Relaxed crystal structures

CaNdYBeO5 (Pna21), relaxed in r2SCAN:
{"group": "Pna2_1", "cell": {"a": 9.326, "b": 6.415, "c": 7.003}, "sites": [["Ca", "4a", 0.1768, 0.0854, 0], ["Y", "4a", 0.0215, 0.5941, 0.2379], ["Nd", "4a", 0.1721, 0.08, 0.4592], ["Be", "4a", 0.1002, 0.8072, 0.7346], ["O", "4a", 0.009, 0.0231, 0.732], ["O", "4a", 0.0697, 0.6893, 0.5383], ["O", "4a", 0.0657, 0.6841, 0.9282], ["O", "4a", 0.2231, 0.3683, 0.2338], ["O", "4a", 0.2184, 0.3365, 0.7327]]}

CaZn(AsO4)(OH) (P212121), relaxed in r2SCAN:
{"group": "P2_12_12_1", "cell": {"a": 5.921, "b": 7.495, "c": 9.03}, "sites": [["Ca", "4a", 0.0239, 0.1308, 0.1718], ["Zn", "4a", 0.2423, 0.2643, 0.5062], ["H", "4a", 0.0215, -0.0061, 0.4796], ["As", "4a", 0.0172, 0.6239, 0.6766], ["O", "4a", 0.0082, 0.1078, 0.4271], ["O", "4a", 0.0108, 0.948, 0.9425], ["O", "4a", 0.0915, 0.7929, 0.5622], ["O", "4a", 0.2309, 0.1519, 0.7324], ["O", "4a", 0.2433, 0.6035, 0.791]]}

CaMg(AsO4)(OH) (P212121), relaxed in r2SCAN:
{"group": "P2_12_12_1", "cell": {"a": 5.937, "b": 7.445, "c": 8.929}, "sites": [["Ca", "4a", 0.024, 0.1324, 0.1702], ["Mg", "4a", 0.2455, 0.259, 0.505], ["H", "4a", 0.0182, -0.0106, 0.4731], ["As", "4a", 0.017, 0.6165, 0.6813], ["O", "4a", 0.0057, 0.1051, 0.4233], ["O", "4a", 0.0105, 0.9372, 0.9368], ["O", "4a", 0.0906, 0.7844, 0.5636], ["O", "4a", 0.2298, 0.1472, 0.7263], ["O", "4a", 0.2408, 0.6015, 0.7987]]}

Ca2In2S5 (P-3m1), relaxed in r2SCAN:
{"group": "P-3m1", "cell": {"a": 4.032, "c": 16.305}, "sites": [["Ca", "2d", "1/3", "2/3", 0.1013], ["In", "2d", "1/3", "2/3", 0.6608], ["S", "1a", 0, 0, 0], ["S", "2d", "1/3", "2/3", 0.4029], ["S", "2d", "1/3", "2/3", 0.8063]]}

Ca2In2S5 (Pnma), relaxed in r2SCAN:
{"group": "Pnma", "cell": {"a": 16.904, "b": 3.784, "c": 12.83}, "sites": [["Ca", "4c", 0.0035, 0.25, 0.7604], ["Ca", "4c", 0.2589, 0.25, 0.2564], ["In", "4c", 0.138, 0.25, 0.0048], ["In", "4c", 0.3971, 0.25, 0.0162], ["S", "4c", 0.2673, 0.25, 0.9117], ["S", "4c", 0.5413, 0.25, 0.1066], ["S", "4c", 0.9251, 0.25, 0.1101], ["S", "4c", 0.6433, 0.25, 0.8542], ["S", "4c", 0.855, 0.25, 0.8551]]}

Ca4YO(BO3)3 (Cm), relaxed in r2SCAN:
{"group": "Cm", "cell": {"a": 8.056, "b": 15.989, "c": 3.524, "beta": 101.22}, "sites": [["Ca", "4b", 0, 0.1121, 0], ["Ca", "4b", 0.1206, 0.317, 0.326], ["Y", "2a", 0.3615, 0, 0.6756], ["B", "2a", 0.7316, 0, 0.3722], ["B", "4b", 0.3081, 0.194, 0.7538], ["O", "2a", 0.1898, 0, 0.0958], ["O", "2a", 0.557, 0, 0.2762], ["O", "4b", 0.1494, 0.1729, 0.5569], ["O", "4b", 0.3179, 0.4254, 0.4201], ["O", "4b", 0.3297, 0.2684, 0.9514], ["O", "4b", 0.4442, 0.1411, 0.7492]]}

CaY2BeO5 (Pnma), relaxed in r2SCAN:
{"group": "Pnma", "cell": {"a": 9.215, "b": 6.934, "c": 6.284}, "sites": [["Ca", "4c", 0.0207, 0.25, 0.5904], ["Y", "8d", 0.1762, 0.0164, 0.0733], ["Be", "4c", 0.1039, 0.75, 0.7948], ["O", "4c", 0.0111, 0.75, 0.0142], ["O", "8d", 0.082, 0.5473, 0.6943], ["O", "4c", 0.2165, 0.25, 0.3531], ["O", "4c", 0.2255, 0.75, 0.3352]]}
